Relaxed point defects in In4GeSb2Te (I-42m)

Each is one defect in a periodic cell, named by the atoms that it adds and removes. Nearby atoms may have rearranged, and its site needn't be the most stable one. Unless it was free, the lattice is the bulk crystal's, which may come from another functional.

One Te vacancy (Ge6In24Sb12Te5, charge -4), relaxed in r2SCAN+rVV10:
47
Lattice="3.2209 -9.6627 -6.4489 3.2209 9.6627 -6.4489 9.6627 -3.2209 6.4489" pbc="T T T"
Sb 6.434 -3.208 -9.732
Sb 9.507 -0.084 -9.538
In 4.642 -4.604 -8.038
In 5.433 1.28 -7.789
In 7.391 -1.323 -7.719
Ge 3.453 2.927 -6.599
Te 6.471 -6.387 -6.454
Ge 9.418 -2.918 -6.521
Te 6.439 6.394 -6.43
Ge 3.462 -2.994 -6.308
Ge 9.458 2.969 -6.28
In 7.457 1.291 -5.26
In 5.462 -1.377 -5.206
In 14.537 -4.71 -4.894
In 4.614 4.593 -4.876
In 4.744 -8.143 -4.841
In 8.265 -4.603 -4.814
In 11.059 -1.706 -4.805
Sb 3.408 -0.15 -3.345
Sb 9.504 0.146 -3.325
Sb 6.486 3.223 -3.262
Sb 3.19 -6.423 -3.248
Sb 9.703 -6.448 -3.18
Sb 6.405 -3.243 -3.178
Sb 12.966 -3.085 -3.17
Sb 12.89 3.217 -3.214
Sb 9.64 6.447 -3.206
In 11.443 -11.404 -1.573
In 7.827 -7.898 -1.569
In 5.034 -5.09 -1.553
In 11.55 -4.963 -1.574
In 1.544 -1.451 -1.605
In 7.957 -1.503 -1.583
In 11.516 1.271 -1.649
In 4.95 1.506 -1.625
In 7.706 5.123 -1.576
Te 9.623 3.217 -0.093
Te 9.691 -9.617 0.002
Ge 0.04 -0.005 0.021
Ge 6.412 -0.009 -0.014
Te 9.66 -3.278 0.055
In 11.514 -7.79 1.532
In 7.796 -5.079 1.571
In 11.54 -1.548 1.576
In 4.9 -1.432 1.631
In 7.926 1.466 1.559
Sb 9.724 -0.023 3.184

One Te vacancy (Ge6In24Sb12Te5, charge -3, atomic moments summing to 0.5 μB), relaxed in r2SCAN+rVV10:
47
Lattice="3.2209 -9.6627 -6.4489 3.2209 9.6627 -6.4489 9.6627 -3.2209 6.4489" pbc="T T T"
Sb 6.471 -3.192 -9.735
Sb 6.4 3.211 -9.696
Sb 9.586 -0.027 -9.619
In 4.694 -4.571 -8.025
In 7.535 -1.217 -7.864
In 5.325 1.199 -7.9
Ge 3.463 2.897 -6.573
Ge 9.39 -2.917 -6.544
Ge 3.242 -9.666 -6.43
Te 6.477 -6.355 -6.434
Te 6.427 6.382 -6.447
Ge 3.512 -2.943 -6.316
Ge 9.4 2.911 -6.294
In 5.381 -1.252 -5.072
In 7.525 1.163 -5.129
In 4.739 -8.133 -4.876
In 14.54 -4.741 -4.919
In 11.088 -1.697 -4.881
In 4.649 4.578 -4.88
In 8.236 -4.554 -4.795
Sb 3.33 -0.1 -3.275
Sb 9.568 0.058 -3.272
Sb 6.479 3.184 -3.255
Sb 9.695 -6.401 -3.177
Sb 6.38 -3.216 -3.157
Sb 12.916 -3.141 -3.238
Sb 12.891 3.194 -3.239
Sb 9.638 6.441 -3.208
In 11.455 -11.395 -1.59
In 7.846 -7.875 -1.569
In 5.008 -5.109 -1.556
In 1.495 -1.475 -1.59
In 11.559 1.257 -1.645
In 4.934 1.511 -1.584
In 7.714 5.115 -1.593
In 11.528 -4.945 -1.542
In 7.967 -1.531 -1.539
Te 9.627 3.194 -0.116
Te 9.725 -9.589 -0.022
Ge 6.424 -0.004 -0.01
Te 9.628 -3.31 0.101
In 11.565 -7.767 1.532
In 7.737 -5.138 1.594
In 4.918 -1.47 1.587
In 11.499 -1.52 1.599
In 7.907 1.49 1.571
Sb 9.721 0.036 3.207

One interstitial Ge atom (Ge7In24Sb12Te6, charge +2), relaxed in r2SCAN+rVV10:
49
Lattice="3.2209 -9.6627 -6.4489 3.2209 9.6627 -6.4489 9.6627 -3.2209 6.4489" pbc="T T T"
Sb 6.509 -3.2 -9.612
In 4.735 -4.622 -7.954
In 8.236 -1.708 -7.977
In 4.74 1.763 -7.968
Te 6.471 -6.401 -6.425
Ge 9.686 -3.171 -6.393
Ge 3.265 -3.125 -6.417
Te 6.487 0.026 -6.417
Ge 3.284 3.223 -6.388
Ge 9.677 3.205 -6.434
Te 6.486 6.394 -6.395
In 4.723 -8.102 -4.84
In 8.204 -4.652 -4.834
In 4.759 -1.707 -4.821
In 11.175 -1.729 -4.827
In 8.22 1.752 -4.833
In 4.715 4.695 -4.795
In 14.679 -4.673 -4.736
Sb 6.436 -9.609 -3.201
Sb 3.212 -6.407 -3.205
Sb 9.696 -6.388 -3.201
Sb 6.472 -3.193 -3.185
Sb 12.924 -3.163 -3.185
Sb 9.699 0.014 -3.204
Sb 3.314 0.069 -3.204
Sb 6.486 3.228 -3.196
In 11.464 -11.229 -1.562
In 7.962 -7.868 -1.574
In 5.023 -4.972 -1.573
In 11.453 -4.931 -1.569
In 1.679 -1.488 -1.571
In 7.965 -1.462 -1.562
Ge 11.371 4.982 -1.556
In 11.452 1.415 -1.529
In 5.015 1.523 -1.512
In 7.876 4.992 -1.527
Te 9.667 -9.628 0.029
Te 9.707 -3.186 0.017
Ge 0.057 -0.007 -0.011
Ge 6.5 0.01 0.006
Te 9.676 3.208 0.083
In 11.486 -7.911 1.521
In 7.925 -4.92 1.52
In 4.897 -1.364 1.523
In 11.441 -1.47 1.601
In 7.87 1.43 1.695
Sb 9.699 -6.422 3.244
Sb 6.444 -3.138 3.248
Sb 9.768 0.082 3.24

One interstitial Ge atom (Ge7In24Sb12Te6, charge -2), loosely relaxed in r2SCAN+rVV10:
49
Lattice="3.2209 -9.6627 -6.4489 3.2209 9.6627 -6.4489 9.6627 -3.2209 6.4489" pbc="T T T"
Ge 6.436 0.002 -12.841
Sb 9.683 -0.091 -9.692
Sb 6.438 -3.247 -9.626
In 4.382 2.058 -8.258
In 4.649 -4.698 -8
In 8.256 -1.899 -7.968
Te 6.781 0.854 -7.845
Ge 9.724 -3.42 -6.486
Te 12.835 0.013 -6.451
Te 6.362 -6.466 -6.404
Te 6.444 6.443 -6.426
Ge 9.538 3.071 -6.349
Ge 3.236 3.261 -6.292
Ge 7.156 -0.777 -5.732
In 4.797 -1.621 -5.015
In 10.975 -1.727 -4.949
In 8.1 -4.662 -4.837
In 14.65 -4.658 -4.764
In 8.111 1.491 -4.763
In 4.776 4.709 -4.777
In 4.565 -8.197 -4.686
Sb 3.063 -6.16 -3.405
Sb 12.776 -3.128 -3.339
Sb 9.589 -6.44 -3.214
Sb 6.314 -3.266 -3.16
Sb 3.236 -0.021 -3.241
Sb 6.491 3.183 -3.175
Sb 12.844 3.275 -3.193
Sb 9.666 6.416 -3.229
Sb 9.828 0.014 -3.065
In 11.385 -4.898 -1.681
In 7.831 -7.938 -1.572
In 7.938 -1.512 -1.642
In 1.481 -1.435 -1.553
In 4.92 1.494 -1.554
In 11.372 -11.441 -1.528
In 4.914 -5.095 -1.528
In 8.062 4.837 -1.516
In 11.524 1.5 -1.43
Ge 12.888 -6.287 -0.087
Ge 6.467 -0.016 -0.067
Te 9.64 -3.242 0.021
Te 9.731 3.166 0.107
In 11.299 -7.672 1.394
In 7.846 -5.023 1.548
In 5.026 -1.462 1.558
In 11.361 -1.488 1.632
In 7.847 1.46 1.599
Sb 9.597 -0.009 3.263

One interstitial Ge atom (Ge7In24Sb12Te6, charge -4), loosely relaxed in r2SCAN+rVV10:
49
Lattice="3.2209 -9.6627 -6.4489 3.2209 9.6627 -6.4489 9.6627 -3.2209 6.4489" pbc="T T T"
Sb 6.326 -3.347 -9.731
Sb 9.677 -0.065 -9.657
In 8.052 -1.806 -8.092
In 4.667 -4.891 -8.043
In 4.686 1.807 -7.941
Ge 3.318 -3.321 -6.472
Ge 9.501 -3.277 -6.528
Te 6.366 -0.054 -6.512
Te 12.914 -0.096 -6.465
Ge 9.594 3.208 -6.505
Te 6.482 -6.507 -6.418
Te 6.429 6.313 -6.399
Ge 3.298 9.52 -6.369
Te 12.152 -5.591 -5.934
In 11.129 -1.893 -4.99
In 8.113 1.717 -4.952
In 4.564 4.558 -4.967
In 4.728 -8.222 -4.85
In 14.575 -4.634 -4.782
In 4.804 -1.933 -4.795
In 8.152 -4.648 -4.679
Sb 9.717 -0.021 -3.495
Sb 3.304 -0.081 -3.267
Sb 6.348 3.136 -3.278
Sb 9.684 -6.563 -3.228
Sb 3.282 -6.452 -3.181
Sb 12.871 -3.14 -3.133
Sb 6.709 -2.874 -2.971
In 11.321 1.65 -1.852
In 7.741 5.083 -1.826
In 5.114 -4.817 -1.693
In 11.473 -5.071 -1.566
In 11.482 -11.581 -1.48
In 7.919 -7.936 -1.54
In 1.605 -1.51 -1.545
In 5.034 1.347 -1.496
In 9.065 -0.479 -0.746
Ge 6.398 -0.674 -0.512
Ge 12.668 -0.011 -0.133
Te 9.717 -3.342 -0.033
Ge 10.318 1.687 0.577
In 11.48 -7.987 1.546
In 7.942 -5.026 1.505
In 5.023 -1.468 1.549
In 7.568 1.098 1.463
In 11.418 -1.573 1.628
Sb 9.798 -6.395 3.134
Sb 6.491 -3.25 3.171
Sb 9.55 -0.174 3.24

One interstitial Ge atom (Ge7In24Sb12Te6, charge -1, atomic moments summing to 0.5 μB), loosely relaxed in r2SCAN+rVV10:
49
Lattice="3.2209 -9.6627 -6.4489 3.2209 9.6627 -6.4489 9.6627 -3.2209 6.4489" pbc="T T T"
Sb 6.367 -3.33 -9.758
In 8.098 -1.747 -8.263
In 4.373 1.859 -8.271
In 4.608 -4.696 -8.019
Te 6.842 0.814 -7.48
Ge 3.237 -9.641 -6.451
Te 6.399 -6.428 -6.47
Ge 9.431 -3.082 -6.422
Ge 3.258 3.222 -6.368
Te 6.433 6.444 -6.435
Ge 9.625 3.12 -6.316
Ge 7.354 -0.932 -5.474
In 4.867 -1.683 -4.995
In 14.638 -4.697 -4.901
In 11.041 -1.649 -4.932
In 4.636 -8.134 -4.832
In 8.058 -4.653 -4.794
In 4.814 4.633 -4.84
In 8.297 1.586 -4.642
Sb 12.752 -3.262 -3.391
Sb 6.498 -9.666 -3.34
Sb 9.599 -6.456 -3.255
Sb 3.072 -6.31 -3.338
Sb 3.262 -0.045 -3.286
Sb 6.506 3.192 -3.152
Sb 12.85 3.266 -3.197
Sb 9.59 6.428 -3.198
Sb 6.252 -3.349 -3.085
Sb 9.845 -0.039 -2.964
In 11.362 -11.438 -1.571
In 7.848 -7.919 -1.57
In 11.353 -4.956 -1.641
In 7.889 -1.572 -1.618
In 1.495 -1.439 -1.593
In 4.926 1.458 -1.593
In 4.865 -5.161 -1.458
In 7.814 5.043 -1.455
In 11.511 1.554 -1.402
Ge 6.477 -0.002 -0.08
Te 9.657 -9.616 -0.01
Ge 12.9 -6.306 -0.046
Te 9.656 -3.23 0.031
Te 9.628 3.25 0.004
In 11.37 -7.722 1.488
In 5.039 -1.464 1.515
In 7.874 -4.952 1.596
In 11.403 -1.477 1.618
In 7.889 1.465 1.557
Sb 9.608 -0.019 3.226

One interstitial Ge atom (Ge7In24Sb12Te6, charge -3, atomic moments summing to 0.5 μB), loosely relaxed in r2SCAN+rVV10:
49
Lattice="3.2209 -9.6627 -6.4489 3.2209 9.6627 -6.4489 9.6627 -3.2209 6.4489" pbc="T T T"
Sb 6.391 -3.34 -9.739
Sb 9.675 -0.078 -9.672
In 4.69 -4.806 -8.053
In 8.09 -1.799 -8.074
In 4.737 1.762 -8.008
Ge 3.289 -3.28 -6.484
Ge 9.51 -3.335 -6.545
Te 6.381 -0.081 -6.502
Te 12.88 -0.105 -6.479
Ge 9.542 3.224 -6.488
Te 6.436 6.303 -6.455
Te 6.423 -6.52 -6.425
Ge 3.2 9.497 -6.408
Te 12.115 -5.853 -5.899
In 11.115 -1.944 -5.015
In 4.616 4.562 -4.957
In 4.686 -8.298 -4.877
In 8.117 1.683 -4.939
In 14.532 -4.739 -4.812
In 4.793 -1.945 -4.786
In 8.086 -4.656 -4.743
Sb 9.768 -0.037 -3.502
Sb 6.376 3.123 -3.272
Sb 3.299 -6.471 -3.233
Sb 12.877 -3.167 -3.178
Sb 3.303 -0.082 -3.236
Sb 9.722 6.365 -3.237
Sb 9.549 -6.443 -3.077
Sb 6.725 -2.907 -3.008
In 11.459 1.621 -1.952
In 7.784 4.995 -1.763
In 5.122 -4.841 -1.744
In 11.481 -11.506 -1.529
In 7.837 -7.969 -1.481
In 11.448 -4.983 -1.544
In 1.569 -1.5 -1.541
In 4.985 1.41 -1.523
In 8.95 -0.412 -0.816
Ge 6.406 -0.266 -0.121
Ge 12.793 -0.039 -0.147
Te 9.672 -3.215 -0.029
Ge 10.488 1.508 0.44
In 11.492 -8.016 1.494
In 7.933 -5.01 1.476
In 4.961 -1.603 1.582
In 11.475 -1.557 1.596
In 7.539 1.273 1.759
Sb 9.855 -6.353 3.043
Sb 9.617 -0.096 3.211

One interstitial Sb atom (Ge6In24Sb13Te6, charge +1), loosely relaxed in r2SCAN+rVV10:
49
Lattice="3.2209 -9.6627 -6.4489 3.2209 9.6627 -6.4489 9.6627 -3.2209 6.4489" pbc="T T T"
Ge 6.46 -0.044 -12.794
Sb 6.389 -3.342 -9.652
Sb 9.608 -0.071 -9.607
Sb 6.413 3.215 -9.604
In 8.088 -1.83 -7.988
In 4.612 1.717 -8.019
In 4.974 -4.859 -7.661
Ge 3.317 -3.191 -6.459
Ge 9.684 -3.223 -6.462
Te 6.433 0.031 -6.465
Te 12.902 0.018 -6.329
Te 6.673 -6.606 -6.205
In 4.715 4.792 -4.991
In 11.148 -1.765 -4.871
In 8.182 1.785 -4.901
In 4.666 -8.201 -4.761
In 8.432 -4.785 -4.794
In 14.596 -4.756 -4.829
In 4.762 -1.74 -4.845
Sb 12.365 -7.229 -3.386
Sb 6.505 -3.329 -3.295
Sb 3.156 0.009 -3.316
Sb 9.642 -0.006 -3.306
Sb 6.393 3.28 -3.347
Sb 12.811 -3.281 -3.194
Sb 9.652 -6.52 -2.897
In 4.906 1.522 -1.764
In 11.473 1.47 -1.786
In 7.802 5.149 -1.823
In 7.909 -1.519 -1.706
In 4.969 -4.951 -1.572
In 1.47 -1.425 -1.564
In 11.248 -11.56 -1.369
In 7.793 -8.06 -1.416
In 11.311 -4.825 -1.318
Te 9.841 3.533 -0.563
Ge 6.362 -0.009 -0.276
Ge 12.855 0.094 -0.059
Ge 6.449 -6.372 0.03
Te 3.294 -3.102 -0.025
Te 9.595 -3.02 0.115
In 8.051 1.65 0.694
In 11.539 -7.866 1.596
In 7.94 -4.924 1.602
In 5.008 -1.274 1.56
In 11.4 -1.293 1.612
Sb 6.435 -3.089 3.11
Sb 9.752 -6.383 3.155
Sb 9.834 -0.22 3.717

One interstitial Sb atom (Ge6In24Sb13Te6, charge +3), relaxed in r2SCAN+rVV10:
49
Lattice="3.2209 -9.6627 -6.4489 3.2209 9.6627 -6.4489 9.6627 -3.2209 6.4489" pbc="T T T"
Sb 6.403 -3.155 -9.712
Sb 9.685 -0.037 -9.68
In 4.702 1.752 -8.056
In 8.174 -1.7 -7.993
In 5.078 -4.895 -7.743
Ge 9.636 -3.221 -6.47
Te 6.469 0.071 -6.486
Te 6.392 6.399 -6.477
Te 12.849 -0.048 -6.428
Te 6.673 -6.611 -6.261
In 14.707 -4.496 -5.076
In 4.779 -1.699 -4.976
In 11.047 -1.745 -4.871
In 8.188 1.799 -4.879
In 4.651 4.667 -4.906
In 4.704 -8.225 -4.815
In 8.307 -4.673 -4.788
Sb 3.203 -6.442 -3.286
Sb 6.395 -3.276 -3.285
Sb 3.221 -0.047 -3.305
Sb 9.768 -6.5 -3.154
Sb 12.83 -3.254 -3.215
Sb 9.636 0.032 -3.234
Sb 6.439 3.278 -3.245
Sb 12.918 -6.464 -3.067
In 1.502 -1.533 -1.656
In 7.869 -1.497 -1.688
In 5.011 1.424 -1.701
In 11.368 -11.34 -1.597
In 4.925 -4.994 -1.601
In 11.419 1.475 -1.622
In 7.901 5.012 -1.585
In 7.904 -7.971 -1.538
In 11.174 -4.697 -1.286
Ge 0.147 0.128 -0.174
Ge 12.933 -6.434 -0.108
Ge 6.304 -0.167 -0.109
Ge 12.869 0.001 -0.061
Ge 6.434 -6.43 -0.044
Te 9.631 3.228 -0.02
Te 9.479 -3.062 0.19
In 7.803 1.295 1.404
In 11.404 -7.954 1.472
In 7.853 -5.038 1.624
In 4.9 -1.58 1.571
In 11.467 -1.411 1.589
Sb 9.69 -6.473 3.156
Sb 6.459 -3.221 3.226
Sb 9.734 0.105 3.282

One interstitial Sb atom (Ge6In24Sb13Te6, charge -1), loosely relaxed in r2SCAN+rVV10:
49
Lattice="3.2209 -9.6627 -6.4489 3.2209 9.6627 -6.4489 9.6627 -3.2209 6.4489" pbc="T T T"
Ge 6.424 0 -12.856
Sb 6.422 -3.265 -9.658
Sb 9.646 -0.047 -9.705
In 4.369 2 -8.265
In 8.277 -1.929 -8.055
In 4.658 -4.722 -8.018
Te 6.849 1.032 -7.667
Ge 9.73 -3.397 -6.493
Te 12.822 -0.012 -6.469
Te 6.382 -6.468 -6.433
Ge 9.633 3.147 -6.346
Ge 3.25 3.275 -6.327
Sb 7.064 -0.864 -5.608
In 8.106 -4.671 -4.862
In 11.005 -1.74 -4.933
In 4.59 -8.161 -4.777
In 14.643 -4.68 -4.803
In 4.569 -1.792 -4.847
In 4.789 4.709 -4.808
In 8.226 1.642 -4.705
Sb 3.071 -6.207 -3.405
Sb 12.785 -3.189 -3.331
Sb 9.584 -6.447 -3.234
Sb 3.182 0.02 -3.214
Sb 6.48 3.204 -3.162
Sb 9.65 6.434 -3.236
Sb 6.322 -3.317 -3.135
Sb 9.834 0.007 -3.062
In 11.359 -4.921 -1.67
In 11.375 -11.448 -1.551
In 7.842 -7.935 -1.577
In 7.917 -1.503 -1.644
In 4.944 1.467 -1.563
In 4.887 -5.123 -1.503
In 1.467 -1.445 -1.543
In 8.069 4.848 -1.517
In 11.526 1.518 -1.449
Ge 12.832 -6.377 -0.109
Ge 6.464 -0.024 -0.051
Te 3.23 -3.211 0.014
Te 9.67 -3.199 -0.009
Te 9.727 3.161 0.09
In 11.252 -7.733 1.405
In 7.907 -4.935 1.548
In 4.994 -1.445 1.568
In 11.366 -1.445 1.6
In 7.853 1.462 1.59
Sb 9.627 -6.374 3.247
Sb 9.595 -0.009 3.248

One interstitial Sb atom (Ge6In24Sb13Te6, charge -3), relaxed in r2SCAN+rVV10:
49
Lattice="3.2209 -9.6627 -6.4489 3.2209 9.6627 -6.4489 9.6627 -3.2209 6.4489" pbc="T T T"
Ge 6.394 -0.23 -12.698
In 5.391 -1.545 -10.652
Sb 6.293 3.094 -9.577
Sb 7.006 -3.267 -9.103
In 4.541 -4.694 -8.457
In 8.763 -1.543 -7.844
In 4.561 2.146 -7.257
Ge 3.336 -3.299 -6.6
Te 6.39 -6.432 -6.538
Te 6.57 -0.096 -6.542
Ge 9.916 -3.349 -6.382
Te 12.919 -0.036 -6.414
Ge 9.677 3.221 -6.431
In 4.781 -1.832 -4.99
In 4.616 -8.128 -4.92
In 8.206 -4.736 -4.946
In 8.272 1.573 -4.948
In 4.671 4.923 -4.862
In 11.53 -2.069 -4.797
Sb 6.268 2.995 -3.541
Sb 9.72 -0.313 -3.432
Sb 9.325 6.48 -3.367
Sb 6.562 -9.424 -3.296
Sb 9.781 -6.415 -3.278
Sb 6.456 -3.296 -3.255
Sb 3.18 -0.119 -3.318
Sb 13.241 -3.044 -2.837
In 11.344 1.379 -1.953
In 7.563 4.799 -1.889
In 4.946 -5.085 -1.66
In 4.85 1.453 -1.657
In 11.534 -4.928 -1.627
In 1.353 -1.538 -1.62
In 7.938 -1.528 -1.617
In 8.066 -7.788 -1.538
In 11.069 -11.96 -1.346
Te 10.032 3.73 -1.171
Ge 6.521 0.119 -0.16
Te 3.261 -3.183 -0.088
Te 9.642 -3.252 -0.007
Ge 12.155 0.708 0.476
In 4.986 -1.25 1.42
In 11.631 -7.967 1.496
In 7.811 -4.955 1.692
In 11.227 -1.47 1.727
Sb 10.433 2.489 1.665
In 7.947 1.183 1.773
Sb 9.759 -6.52 3.004
Sb 9.361 -0.508 3.598

One interstitial Sb atom (Ge6In24Sb13Te6, charge +2, atomic moments summing to 0.5 μB), loosely relaxed in r2SCAN+rVV10:
49
Lattice="3.2209 -9.6627 -6.4489 3.2209 9.6627 -6.4489 9.6627 -3.2209 6.4489" pbc="T T T"
Sb 6.366 -3.208 -9.664
Sb 9.645 -0.068 -9.645
In 4.691 1.749 -8.06
In 8.157 -1.763 -7.964
In 5.063 -4.933 -7.613
Ge 9.652 -3.272 -6.457
Ge 3.272 -3.211 -6.549
Te 6.461 0.056 -6.484
Te 12.849 -0.041 -6.404
Te 6.735 -6.7 -6.207
In 14.655 -4.589 -5.051
In 4.756 -1.715 -4.953
In 11.087 -1.801 -4.871
In 8.198 1.799 -4.912
In 4.629 4.714 -4.937
In 4.683 -8.246 -4.799
In 8.341 -4.728 -4.755
Sb 3.206 -6.44 -3.27
Sb 6.427 -3.27 -3.291
Sb 3.216 -0.012 -3.309
Sb 9.638 0.002 -3.294
Sb 6.417 3.276 -3.312
Sb 12.831 -3.286 -3.183
Sb 9.793 -6.529 -3.091
Sb 12.88 -6.548 -3.095
In 1.487 -1.487 -1.653
In 7.876 -1.472 -1.693
In 5.034 1.435 -1.72
In 11.414 1.486 -1.721
In 7.876 5.004 -1.655
In 11.342 -11.362 -1.576
In 4.938 -4.971 -1.608
In 7.884 -7.99 -1.533
In 11.185 -4.703 -1.205
Te 9.65 3.229 -0.191
Ge 6.346 -0.111 -0.117
Ge 12.86 0.049 -0.105
Ge 0.086 0.09 -0.123
Ge 6.45 -6.402 -0.046
Te 3.181 -3.219 -0.042
Te 9.475 -2.973 0.199
In 7.874 1.359 1.368
In 11.43 -7.928 1.491
In 7.866 -4.974 1.604
In 4.906 -1.504 1.552
In 11.479 -1.342 1.595
Sb 9.7 -6.429 3.129
Sb 6.426 -3.185 3.201
Sb 9.734 0.099 3.339

One interstitial Sb atom (Ge6In24Sb13Te6, charge -2, atomic moments summing to 0.4 μB), loosely relaxed in r2SCAN+rVV10:
49
Lattice="3.2209 -9.6627 -6.4489 3.2209 9.6627 -6.4489 9.6627 -3.2209 6.4489" pbc="T T T"
Ge 6.414 -0.217 -12.702
In 5.337 -1.515 -10.678
Sb 6.317 3.076 -9.591
Sb 6.948 -3.279 -9.206
In 4.625 -4.703 -8.33
In 8.637 -1.603 -7.775
In 4.528 2.169 -7.326
Ge 3.318 -3.271 -6.585
Te 6.409 -6.444 -6.499
Te 6.519 -0.057 -6.535
Ge 9.893 -3.355 -6.357
Te 12.907 -0.036 -6.415
In 4.774 -1.812 -4.974
In 8.254 1.597 -4.951
In 4.659 -8.169 -4.89
In 8.206 -4.746 -4.91
In 4.675 4.834 -4.902
In 11.489 -2.033 -4.798
Sb 6.304 3.02 -3.479
Sb 9.691 -0.278 -3.423
Sb 6.529 -9.552 -3.257
Sb 6.452 -3.283 -3.253
Sb 3.19 -0.1 -3.303
Sb 9.475 6.443 -3.337
Sb 9.735 -6.448 -3.247
Sb 13.194 -3.045 -2.854
In 11.366 1.414 -2.007
In 7.608 4.862 -1.87
In 4.946 -5.082 -1.672
In 8 -7.847 -1.555
In 11.511 -4.946 -1.644
In 1.38 -1.533 -1.604
In 7.921 -1.513 -1.611
In 4.866 1.449 -1.635
In 11.178 -11.823 -1.341
Te 10.067 3.767 -1.063
Te 3.256 -3.222 -0.077
Ge 6.471 0.063 -0.115
Ge 6.447 -6.444 0
Te 9.661 -3.237 -0.032
Ge 12.147 0.698 0.419
In 11.637 -7.997 1.487
In 4.979 -1.359 1.466
Sb 10.368 2.509 1.54
In 7.889 -4.966 1.599
In 11.271 -1.476 1.693
In 7.892 1.213 1.751
Sb 9.802 -6.503 2.996
Sb 9.438 -0.392 3.533

One interstitial Te atom (Ge6In24Sb12Te7, charge +2), relaxed in r2SCAN+rVV10:
49
Lattice="3.2209 -9.6627 -6.4489 3.2209 9.6627 -6.4489 9.6627 -3.2209 6.4489" pbc="T T T"
Ge 6.475 0.014 -12.815
Sb 6.356 -3.246 -9.744
Sb 9.617 -0.016 -9.664
Sb 6.418 3.257 -9.617
In 4.687 1.562 -8.187
In 8.07 -1.76 -8.089
In 4.759 -4.727 -7.976
Ge 9.562 -3.175 -6.502
Te 6.393 -0.007 -6.47
Ge 3.401 3.227 -6.527
Ge 9.626 3.192 -6.47
Te 6.471 -6.422 -6.36
Ge 3.29 -3.253 -6.419
In 11.089 -1.731 -4.973
In 14.553 -4.703 -4.929
In 8.142 1.748 -4.905
In 4.742 4.769 -4.878
In 4.683 -8.138 -4.802
In 8.216 -4.657 -4.83
In 4.776 -1.815 -4.838
Sb 12.758 -3.28 -3.32
Sb 9.657 0.006 -3.305
Sb 6.419 3.23 -3.275
Sb 9.608 -6.388 -3.108
Sb 6.535 -3.177 -3.149
Sb 3.422 -0.07 -3.076
In 11.546 1.533 -1.942
In 7.759 5.106 -1.713
In 7.865 -7.96 -1.564
In 5.003 -4.933 -1.578
In 11.265 -11.641 -1.498
In 11.476 -5.028 -1.536
In 1.506 -1.416 -1.506
In 8.022 -1.406 -1.511
In 5.043 1.597 -1.481
Te 9.52 3.426 -0.13
Te 9.671 -9.672 -0.031
Te 9.675 -3.294 -0.019
Te 3.248 -3.196 -0.014
Ge 6.462 0.004 0.018
Te 10.616 0.76 0.822
In 11.442 -7.95 1.54
In 7.863 -4.996 1.534
In 11.519 -1.847 1.628
In 4.914 -1.412 1.55
In 7.724 1.462 1.754
Sb 9.802 -6.275 3.106
Sb 6.378 -3.225 3.119
Sb 9.643 -0.106 3.433

One interstitial Te atom (Ge6In24Sb12Te7, charge +4), relaxed in r2SCAN+rVV10:
49
Lattice="3.2209 -9.6627 -6.4489 3.2209 9.6627 -6.4489 9.6627 -3.2209 6.4489" pbc="T T T"
Sb 6.395 -3.155 -9.691
Sb 9.677 -0.051 -9.693
In 4.685 1.764 -8.067
In 8.187 -1.692 -7.962
In 5.18 -4.946 -7.675
Ge 3.299 -3.214 -6.566
Ge 9.644 -3.256 -6.478
Te 6.487 0.115 -6.511
Te 6.372 6.408 -6.479
Te 12.815 -0.073 -6.432
Te 6.729 -6.676 -6.19
In 14.69 -4.509 -5.116
In 4.83 -1.637 -4.997
In 11.019 -1.766 -4.87
In 8.194 1.817 -4.881
In 4.638 4.654 -4.924
In 4.68 -8.237 -4.802
In 8.329 -4.677 -4.766
Sb 3.182 -6.431 -3.308
Sb 6.383 -3.283 -3.295
Sb 3.219 -0.037 -3.315
Sb 6.432 3.285 -3.256
Sb 12.821 -3.281 -3.202
Sb 9.625 0.026 -3.246
Sb 9.791 -6.52 -3.113
Te 12.944 -6.48 -2.976
In 1.5 -1.539 -1.675
In 7.867 -1.507 -1.694
In 5.032 1.415 -1.705
In 11.406 1.495 -1.666
In 11.342 -11.35 -1.581
In 4.891 -4.984 -1.611
In 7.914 5.003 -1.607
In 7.875 -7.988 -1.525
In 11.132 -4.646 -1.241
Ge 0.155 0.128 -0.189
Ge 6.422 -6.405 -0.062
Ge 6.318 -0.175 -0.108
Ge 12.847 0.027 -0.095
Te 9.634 3.222 -0.047
Te 9.456 -3.015 0.242
In 11.366 -7.981 1.428
In 7.828 1.299 1.386
In 7.845 -5.035 1.615
In 4.893 -1.585 1.554
In 11.487 -1.376 1.585
Sb 9.695 -6.466 3.121
Sb 6.459 -3.214 3.207
Sb 9.759 0.126 3.344

One interstitial Te atom (Ge6In24Sb12Te7, charge -2), relaxed in r2SCAN+rVV10:
49
Lattice="3.2209 -9.6627 -6.4489 3.2209 9.6627 -6.4489 9.6627 -3.2209 6.4489" pbc="T T T"
Sb 6.46 -3.084 -9.643
In 8.229 -1.677 -7.971
In 4.7 1.792 -8.019
In 4.836 -4.318 -7.696
Te 6.388 0.062 -6.412
Ge 3.211 3.202 -6.39
Te 6.488 -6.273 -6.285
Te 6.449 6.422 -6.338
Ge 9.53 -3.161 -6.241
In 4.714 -8.138 -4.903
In 14.625 -4.581 -4.89
In 11.157 -1.635 -4.883
In 4.287 -1.397 -4.945
In 8.182 1.895 -4.944
In 4.637 4.703 -4.787
In 8.256 -4.495 -4.397
Sb 9.739 -6.773 -3.527
Sb 5.998 -3.033 -3.519
Sb 9.611 0.112 -3.29
Sb 6.461 -9.575 -3.183
Sb 3.237 -6.404 -3.212
Sb 12.876 -3.155 -3.236
Sb 6.358 3.171 -3.157
Sb 12.854 3.141 -3.128
Sb 3.219 0.13 -2.916
Sb 9.406 6.345 -2.924
In 11.385 -5.155 -1.93
In 7.633 -1.369 -1.949
In 8.048 -7.866 -1.552
In 5.002 -4.829 -1.61
Te 8.953 -3.823 -1.591
In 1.463 -1.551 -1.505
In 11.348 1.424 -1.495
In 7.624 4.91 -1.352
In 5.001 1.54 -1.277
Te 9.734 -9.701 -0.064
Ge 6.512 -6.32 -0.058
Ge 12.64 -6.264 0.036
Ge 6.518 -0.127 0.037
Ge 0.028 0.039 -0.046
Te 9.648 3.249 0.04
Te 9.103 -2.579 1.536
In 8.188 1.176 1.525
In 11.334 -7.944 1.579
In 5.008 -1.506 1.711
In 7.749 -5.03 1.863
In 11.557 -1.27 1.921
Sb 9.918 0.354 3.531
In 8.471 -1.904 4.448
